Relaxed structures from a DFT study of gaseous CuCl(OH2); name: aquachlorocopper

They can include metastable forms and fragments. An ion may have rearranged or come apart. Learned potentials proposed many of the starting structures.

The cation of CuCl(OH2) (1 Cl, 1 Cu, 2 H and 1 O atoms, charge +1, doublet), relaxed in ωB97X-D3(BJ):
5
pbc="F F F"
Cu 0.918 -0.19 -0.244
Cl 2.849 -0.612 -0.746
O -0.9 0.195 0.234
H -1.684 -0.098 -0.249
H -1.184 0.705 1.005

The anion of CuCl(OH2) (1 Cl, 1 Cu, 2 H and 1 O atoms, charge -1, doublet), relaxed in ωB97X-D3(BJ):
5
pbc="F F F"
Cu 1.382 -1.02 1.073
Cl 1.732 -0.151 -0.95
O -1.379 0.575 -0.169
H -0.519 0.487 -0.615
H -1.217 0.109 0.661

The neutral form of Cu(OH2) (1 Cu, 2 H and 1 O atoms, doublet), relaxed in ωB97X-D3(BJ):
4
pbc="F F F"
Cu 0.443 -0.915 1.556
O 0.146 0.369 -0.275
H 0.145 -0.214 -1.044
H -0.734 0.761 -0.237

The cation of Cu(OH2) (1 Cu, 2 H and 1 O atoms, charge +1, singlet), relaxed in ωB97X-D3(BJ):
4
pbc="F F F"
Cu 0.482 -0.824 1.466
O -0.055 0.099 -0.173
H 0.242 -0.116 -1.065
H -0.669 0.841 -0.228

The anion of Cu(OH2) (1 Cu, 2 H and 1 O atoms, charge -1, singlet), relaxed in ωB97X-D3(BJ):
4
pbc="F F F"
Cu 0.195 -1.256 1.774
O -0.101 0.663 -0.93
H 0.505 -0.071 -0.747
H -0.598 0.663 -0.098
